Relaxed structures: Fm-3m Cu(111) on I4/m Ti4O5(001)

15 cells of Cu(111) on 2 of Ti4O5(001), with [31-4] along [110]; the film is strained by +4.5% and +0.5% in the plane and −1.5% along its normal. The learned potential PET-MAD placed the film on the substrate, for up to three pairs of terminations. DFT then relaxed up to 6 Å on each side of the interface, with the rest of the substrate held and the rest of the film rigid, and the same atoms of each slab alone.

The interface (Cu90O60Ti48), relaxed in r2SCAN+rVV10:
198
Lattice="6.5905 6.5905 0 -6.5905 6.5905 0 0 0 36" pbc="T T F"
O -0.625 2.101 6.545
O 3.282 3.294 6.534
O 0.589 4.484 6.535
O -2.086 5.875 6.538
O 4.505 5.875 6.538
O -4.528 7.3 6.535
O 2.063 7.3 6.535
O -0.624 8.691 6.545
O 3.282 9.884 6.534
O 0.589 11.074 6.535
Ti 1.371 2.575 6.779
Ti -1.396 4.013 6.78
Ti -4.127 5.297 6.805
Ti 2.463 5.297 6.805
Ti -2.495 7.865 6.801
Ti 4.095 7.865 6.801
Ti 1.371 9.165 6.779
Ti -1.396 10.604 6.78
Ti -0.79 1.863 8.629
Ti 0.771 4.711 8.619
Ti -1.912 6.03 8.62
Ti 4.679 6.03 8.62
Ti -4.697 7.155 8.62
Ti 1.893 7.155 8.62
Ti -0.79 8.453 8.629
Ti 0.771 11.301 8.619
O 1.233 2.61 8.71
O -1.255 3.976 8.709
O -0.007 6.585 8.706
O 6.583 6.585 8.706
O 1.233 9.201 8.71
O -1.255 10.566 8.709
O -3.829 5.234 8.792
O 2.761 5.234 8.792
O -2.786 7.953 8.785
O 3.804 7.953 8.785
O -0.589 2.01 10.747
O 0.578 4.576 10.746
O -0.589 8.6 10.747
O 0.578 11.166 10.746
Ti 1.41 2.635 10.799
O 3.292 3.291 10.818
Ti -1.42 3.954 10.8
Ti -4.037 5.154 10.801
Ti 2.553 5.154 10.801
O -2.061 5.95 10.76
O 4.529 5.95 10.76
O -4.538 7.228 10.76
O 2.053 7.228 10.76
Ti -2.561 8.016 10.79
Ti 4.03 8.016 10.79
Ti 1.41 9.225 10.799
O 3.292 9.881 10.818
Ti -1.42 10.544 10.8
O 1.249 2.69 12.813
O -1.256 3.89 12.814
Ti 0.726 4.726 12.846
O -3.883 5.319 12.822
O 2.717 5.311 12.809
Ti 4.739 5.906 12.848
O -6.578 6.583 12.843
O -0.017 6.591 12.842
Ti 1.846 7.267 12.848
O -2.71 7.851 12.816
O 3.868 7.859 12.8
Ti -0.739 8.464 12.841
O 1.251 9.267 12.823
O -1.255 10.497 12.829
Ti 0.735 11.303 12.837
Ti -0.73 1.854 12.851
Ti -1.867 5.877 12.86
Ti -4.726 7.295 12.864
Ti 1.409 2.575 14.844
Ti -1.412 4.003 14.843
Ti 2.557 5.207 14.837
Ti 4.031 7.966 14.829
O -0.625 2.051 14.927
O 3.294 3.304 14.866
O 0.625 4.527 14.924
Ti -4.014 5.174 14.857
O -2.062 5.953 14.94
O 4.525 5.951 14.918
O -4.527 7.218 14.945
O 2.062 7.223 14.915
Ti -2.575 8 14.853
O -0.633 8.653 14.91
Ti 1.39 9.168 14.876
O 3.292 9.867 14.863
Ti -1.398 10.597 14.885
O 0.632 11.114 14.91
O 1.185 2.6 16.83
O -1.187 3.979 16.828
O -4.024 5.402 16.824
O 2.595 5.394 16.802
O -2.559 7.766 16.813
O 3.986 7.787 16.796
O 1.152 9.142 16.813
O -1.155 10.626 16.819
O -0.006 0.034 16.981
O 0.02 6.553 16.971
Ti -0.725 1.914 17.247
Ti -1.928 5.864 17.246
Ti 0.715 4.659 17.257
Ti 4.656 5.934 17.348
Ti -4.649 7.308 17.251
Ti 1.938 7.258 17.328
Ti 0.683 11.311 17.349
Ti -0.682 8.446 17.365
Cu 0.996 2.59 19.47
Cu -1.151 3.977 19.466
Cu -3.414 5.275 19.502
Cu -3.363 7.884 19.539
Cu -1.209 1.265 19.629
Cu 3.21 3.929 19.562
Cu 1.042 5.278 19.64
Cu -5.596 6.55 19.583
Cu -1.185 6.585 19.61
Cu 3.211 6.552 19.588
Cu 1.012 7.905 19.649
Cu 3.217 9.19 19.565
Cu -1.167 9.219 19.682
Cu 1.02 10.493 19.676
Cu -1.165 11.785 19.661
Cu -2.686 3.955 21.527
Cu -0.509 2.635 21.562
Cu 1.697 3.909 21.58
Cu 3.893 5.239 21.614
Cu -4.884 5.265 21.612
Cu -0.496 5.254 21.602
Cu -2.704 6.574 21.596
Cu 1.709 6.578 21.64
Cu 6.099 6.567 21.636
Cu -4.897 7.903 21.563
Cu 3.892 7.886 21.616
Cu -2.707 9.206 21.599
Cu 1.728 9.199 21.643
Cu -0.494 7.879 21.651
Cu -0.483 10.515 21.683
Cu 0.192 1.317 23.594
Cu -2.005 2.634 23.586
Cu 2.379 2.616 23.601
Cu 0.189 3.928 23.594
Cu -2.01 5.249 23.591
Cu 2.386 5.233 23.606
Cu -4.205 6.585 23.596
Cu 0.191 6.557 23.62
Cu 4.582 6.567 23.611
Cu -2.016 7.889 23.61
Cu 2.401 7.884 23.629
Cu 0.208 9.193 23.632
Cu -2.009 10.514 23.62
Cu 2.402 10.534 23.603
Cu 0.2 11.85 23.629
Cu 0.876 2.616 25.614
Cu -1.32 3.935 25.614
Cu 3.073 3.935 25.614
Cu -3.517 5.253 25.614
Cu 0.876 5.253 25.614
Cu -5.714 6.571 25.614
Cu -1.32 6.571 25.614
Cu 3.073 6.571 25.614
Cu -3.517 7.889 25.614
Cu 0.876 7.889 25.614
Cu 5.27 7.889 25.614
Cu -1.32 9.207 25.614
Cu 3.073 9.207 25.614
Cu 0.876 10.525 25.614
Cu -1.32 11.843 25.614
Cu -0.627 2.613 27.615
Cu -2.824 3.931 27.615
Cu 1.57 3.931 27.615
Cu -5.021 5.249 27.615
Cu -0.627 5.249 27.615
Cu 3.767 5.249 27.615
Cu -2.824 6.567 27.615
Cu 1.57 6.567 27.615
Cu 5.963 6.567 27.615
Cu -5.021 7.885 27.615
Cu -0.627 7.885 27.615
Cu 3.767 7.885 27.615
Cu -2.824 9.204 27.615
Cu 1.57 9.204 27.615
Cu -0.627 10.522 27.615
Cu 0.072 1.297 29.6
Cu -2.124 2.615 29.6
Cu 2.269 2.615 29.6
Cu 0.072 3.933 29.6
Cu -2.125 5.251 29.6
Cu 2.269 5.251 29.6
Cu -4.321 6.569 29.6
Cu 0.072 6.569 29.6
Cu 4.466 6.569 29.6
Cu -2.125 7.887 29.6
Cu 2.269 7.887 29.6
Cu 0.072 9.205 29.6
Cu -2.124 10.523 29.6
Cu 2.269 10.523 29.6
Cu 0.072 11.841 29.6

The strained slab of Fm-3m Cu(111) alone (Cu90), relaxed in r2SCAN+rVV10:
90
Lattice="6.5905 6.5905 0 -6.5905 6.5905 0 0 0 23.04" pbc="T T F"
Cu -1.176 1.32 6.507
Cu 1.021 2.639 6.508
Cu -1.176 3.955 6.507
Cu 3.218 3.957 6.507
Cu -3.372 5.275 6.507
Cu 1.02 5.274 6.507
Cu -5.569 6.593 6.508
Cu -1.176 6.593 6.507
Cu 3.218 6.593 6.507
Cu -3.372 7.911 6.508
Cu 1.02 7.911 6.507
Cu -1.176 9.23 6.508
Cu 3.217 9.229 6.507
Cu 1.021 10.548 6.508
Cu -1.176 11.866 6.507
Cu -0.483 2.638 8.499
Cu -2.68 3.957 8.498
Cu 1.713 3.958 8.499
Cu -4.876 5.275 8.499
Cu -0.483 5.275 8.499
Cu 3.91 5.275 8.499
Cu -2.68 6.593 8.499
Cu 1.713 6.594 8.499
Cu 6.108 6.593 8.499
Cu -4.876 7.912 8.499
Cu -0.484 7.912 8.499
Cu 3.911 7.911 8.499
Cu -2.68 9.23 8.499
Cu 1.713 9.229 8.499
Cu -0.483 10.55 8.499
Cu 0.206 1.321 10.505
Cu -1.99 2.639 10.505
Cu 2.403 2.64 10.505
Cu 0.207 3.957 10.505
Cu -1.99 5.274 10.505
Cu 2.403 5.276 10.505
Cu -4.187 6.593 10.505
Cu 0.206 6.594 10.505
Cu 4.601 6.593 10.505
Cu -1.99 7.911 10.505
Cu 2.404 7.911 10.505
Cu 0.207 9.229 10.505
Cu -1.99 10.548 10.505
Cu 2.404 10.547 10.505
Cu 0.207 11.866 10.505
Cu -1.307 1.321 12.521
Cu 0.89 2.639 12.521
Cu -1.307 3.957 12.521
Cu 3.087 3.957 12.521
Cu -3.503 5.275 12.521
Cu 0.89 5.275 12.521
Cu -5.7 6.593 12.521
Cu -1.307 6.593 12.521
Cu 3.087 6.593 12.521
Cu -3.503 7.911 12.521
Cu 0.89 7.911 12.521
Cu -1.307 9.229 12.521
Cu 3.087 9.229 12.521
Cu 0.89 10.547 12.521
Cu -1.307 11.866 12.521
Cu -0.613 2.636 14.522
Cu -2.81 3.954 14.522
Cu 1.584 3.954 14.522
Cu -5.007 5.272 14.522
Cu -0.613 5.272 14.522
Cu 3.78 5.272 14.522
Cu -2.81 6.59 14.522
Cu 1.584 6.59 14.522
Cu 5.977 6.59 14.522
Cu -5.007 7.908 14.522
Cu -0.613 7.908 14.522
Cu 3.78 7.908 14.522
Cu -2.81 9.226 14.522
Cu 1.584 9.226 14.522
Cu -0.613 10.544 14.522
Cu 0.086 1.319 16.507
Cu -2.111 2.637 16.507
Cu 2.283 2.637 16.507
Cu 0.086 3.955 16.507
Cu -2.111 5.274 16.507
Cu 2.283 5.274 16.507
Cu -4.308 6.592 16.507
Cu 0.086 6.592 16.507
Cu 4.48 6.592 16.507
Cu -2.111 7.91 16.507
Cu 2.283 7.91 16.507
Cu 0.086 9.228 16.507
Cu -2.111 10.546 16.507
Cu 2.283 10.546 16.507
Cu 0.086 11.864 16.507
